Relaxed structures from a DFT study of the reaction HCOOH* → CHOH* + O* on Mo(110) precovered with 10.7 O per nm²

They can include metastable forms and reference structures, such as a clean host or a free molecule. Learned potentials proposed many of the starting structures, and made any amorphous part.

A slab (Mo64O12), relaxed in rev-vdW-DF2 with the first 32 atoms held:
76
Lattice="10.9074 0 0 -3.6358 10.2836 0 0 0 22.5" pbc="T T F"
Mo 0 0 6
Mo 2.727 0 6
Mo 5.454 0 6
Mo 8.181 0 6
Mo -0.909 2.571 6
Mo 1.818 2.571 6
Mo 4.545 2.571 6
Mo 7.272 2.571 6
Mo -1.818 5.142 6
Mo 0.909 5.142 6
Mo 3.636 5.142 6
Mo 6.363 5.142 6
Mo -2.727 7.713 6
Mo 0 7.713 6
Mo 2.727 7.713 6
Mo 5.454 7.713 6
Mo 0.909 1.285 8.226
Mo 3.636 1.285 8.226
Mo 6.363 1.285 8.226
Mo 9.089 1.285 8.226
Mo 0 3.856 8.226
Mo 2.727 3.856 8.226
Mo 5.454 3.856 8.226
Mo 8.181 3.856 8.226
Mo -0.909 6.427 8.226
Mo 1.818 6.427 8.226
Mo 4.545 6.427 8.226
Mo 7.272 6.427 8.226
Mo -1.818 8.998 8.226
Mo 0.909 8.998 8.226
Mo 3.636 8.998 8.226
Mo 6.363 8.998 8.226
Mo 3.674 5.063 10.446
Mo 6.379 5.104 10.45
Mo 2.74 7.627 10.427
Mo 0.002 7.72 10.404
Mo 10.893 0.022 10.547
Mo 4.565 2.509 10.47
Mo -0.925 2.622 10.506
Mo 1.835 2.555 10.457
Mo 7.279 2.562 10.457
Mo 0.912 5.128 10.48
Mo -1.842 5.207 10.456
Mo -2.734 7.748 10.484
Mo 5.496 7.672 10.494
Mo 1.83 10.226 10.456
Mo -0.899 10.273 10.467
Mo 4.576 10.265 10.504
Mo -0.007 3.942 12.649
Mo 1.838 6.409 12.571
Mo 3.757 8.661 12.577
Mo 6.437 0.948 12.657
Mo 3.725 1.192 12.741
Mo 0.989 1.379 12.695
Mo 5.545 3.551 12.663
Mo 2.766 3.765 12.718
Mo 8.127 4.213 12.686
Mo 4.606 6.077 12.69
Mo -0.826 6.492 12.667
Mo 1.012 8.886 12.667
Mo -1.652 9.012 12.682
Mo 8.964 1.688 12.817
Mo 7.177 6.896 12.794
Mo 6.228 9.461 12.96
O 7.31 2.588 13.692
O 6.391 5.239 13.661
O 5.259 7.763 13.707
O 4.403 10.257 13.715
O 5.059 0.104 13.908
O 2.271 0.362 13.884
O 10.389 0.848 13.945
O 4.107 2.817 13.922
O 1.237 3.055 13.899
O -1.286 4.994 13.877
O 3.056 5.47 13.861
O 7.735 8.451 13.88
